Relaxed structures from a DFT study of interstitial O at the (011) twin boundary in MnP-type NiSi

They can include metastable forms and reference structures, such as a clean host or a free molecule. Learned potentials proposed many of the starting structures, and made any amorphous part.

A slab (Ni80OSi80), relaxed in r2SCAN with the first 24 atoms held:
161
Lattice="5.111 6.4961 0 -5.111 6.4961 0 0 0 40.47" pbc="T T F"
Si -0.293 2.347 19.711
Si 0.298 5.595 19.711
Si -0.293 8.843 19.711
Si 0.298 12.091 19.711
Si -2.95 4.055 20.719
Si 2.161 4.055 20.719
Si -2.156 7.303 20.719
Si 2.955 7.303 20.719
Ni 1.278 2.13 21.662
Ni -1.276 2.772 21.68
Ni -1.273 5.379 21.662
Ni 3.838 5.378 21.662
Ni -3.829 6.02 21.68
Ni 1.282 6.02 21.68
Ni 1.278 8.627 21.662
Ni -1.276 9.268 21.68
Si -0.399 0.802 22.62
Si 0.404 4.05 22.62
Si -0.399 7.298 22.62
Si 0.404 10.546 22.62
Si -2.842 5.568 23.636
Si 2.269 5.568 23.636
Si -2.263 8.816 23.636
Si 2.848 8.816 23.636
Si -2.957 5.707 6.5
Si 2.154 5.707 6.501
Si -2.151 8.956 6.502
Si 2.96 8.956 6.502
Ni 1.283 3.761 7.285
Ni -1.279 7.009 7.284
Ni 3.832 7.009 7.284
Ni 1.282 10.257 7.285
Ni -1.344 4.398 7.513
Ni -3.764 7.646 7.512
Ni 1.347 7.646 7.512
Ni -1.344 10.894 7.513
Si -0.348 2.46 8.21
Si 0.351 5.708 8.21
Si -0.348 8.956 8.21
Si 0.351 12.205 8.21
Si -2.886 4.222 9.26
Si 2.225 4.222 9.26
Si -2.222 7.47 9.259
Si 2.889 7.47 9.26
Ni 1.232 2.288 10.026
Ni -1.229 5.536 10.026
Ni 3.882 5.536 10.026
Ni 1.232 8.784 10.026
Ni -1.306 2.863 10.343
Ni -3.802 6.111 10.344
Ni 1.309 6.111 10.344
Ni -1.306 9.359 10.343
Si -0.356 0.926 11.128
Si 0.359 4.175 11.128
Si -0.356 7.422 11.128
Si 0.359 10.671 11.128
Si -2.198 5.815 12.092
Si 2.913 5.815 12.092
Si -2.91 9.063 12.092
Si 2.202 9.062 12.092
Ni -1.237 3.871 12.88
Ni -3.87 7.119 12.88
Ni 1.241 7.12 12.881
Ni -1.237 10.367 12.88
Ni 1.318 4.456 13.207
Ni -1.315 7.704 13.208
Ni 3.796 7.704 13.208
Ni 1.318 10.952 13.207
Si 0.364 2.511 13.998
Si -0.361 5.759 13.997
Si 0.364 9.008 13.998
Si -0.361 12.255 13.997
Si -2.195 4.118 14.961
Si 2.917 4.119 14.961
Si -2.913 7.366 14.961
Si 2.198 7.367 14.961
Ni -1.237 2.173 15.737
Ni -3.871 5.421 15.737
Ni 1.24 5.421 15.736
Ni -1.237 8.669 15.737
Ni 1.316 2.753 16.084
Ni -1.313 6.001 16.085
Ni 3.798 6.001 16.084
Ni 1.316 9.249 16.085
Si 0.368 0.806 16.875
Si -0.364 4.054 16.875
Si 0.368 7.302 16.876
Si -0.364 10.55 16.876
Si -2.904 5.649 17.825
Si 2.207 5.648 17.824
Si -2.203 8.897 17.824
Si 2.908 8.897 17.825
Ni 1.242 3.717 18.6
Ni -1.238 6.965 18.6
Ni 3.873 6.965 18.6
Ni 1.242 10.213 18.6
Ni -1.334 4.271 18.977
Ni -3.773 7.519 18.977
Ni 1.339 7.519 18.977
Ni -1.334 10.767 18.977
Ni -1.215 4.238 24.352
Ni -3.89 7.487 24.357
Ni 1.221 7.489 24.356
Ni -1.214 10.735 24.358
Ni 1.319 3.692 24.744
Ni -1.313 6.939 24.74
Ni 3.799 6.941 24.746
Ni 1.317 10.188 24.744
Si -0.341 2.373 25.517
Si 0.346 5.621 25.509
Si -0.343 8.865 25.52
Si 0.347 12.117 25.521
Si -2.188 4.02 26.462
Si 2.932 4.021 26.467
Si -2.913 7.27 26.465
Si 2.19 7.27 26.466
Ni 1.251 2.719 27.262
Ni -1.234 5.966 27.26
Ni 3.872 5.969 27.272
Ni 1.239 9.212 27.26
Ni -1.318 2.14 27.599
Ni -3.785 5.387 27.601
Ni 1.324 5.382 27.584
Ni -1.311 8.633 27.611
Si 0.363 0.837 28.372
Si -0.34 4.079 28.364
Si 0.358 7.32 28.384
Si -0.34 10.578 28.385
Si -2.177 5.685 29.345
Si 2.901 5.684 29.345
Si 2.178 8.927 29.345
Si -2.911 8.936 29.352
Ni 1.244 4.374 30.145
Ni 3.861 7.619 30.107
Ni 1.264 10.879 30.149
Ni -1.24 7.622 30.152
Ni -1.317 3.768 30.4
Ni -3.777 7.048 30.429
Ni -1.316 10.292 30.437
Ni 1.312 7.045 30.458
Si 0.33 2.47 31.216
Si -0.361 5.71 31.24
Si 0.344 8.99 31.229
Si -0.34 12.241 31.185
Si -2.853 3.972 32.273
Si 2.235 3.963 32.261
Si -2.183 7.235 32.272
Si 2.906 7.232 32.255
Ni -3.897 5.915 32.896
Ni 1.222 5.907 32.927
Ni -1.193 2.651 32.991
Ni -1.191 9.154 32.987
Ni 1.284 2.029 33.193
Ni -1.295 5.31 33.24
Ni 3.847 5.281 33.169
Ni 1.29 8.534 33.213
Si -0.378 0.705 33.949
Si 0.413 4.003 33.904
Si 0.422 10.488 33.914
Si -0.31 7.248 34.103
O -1.069 6.53 35.264
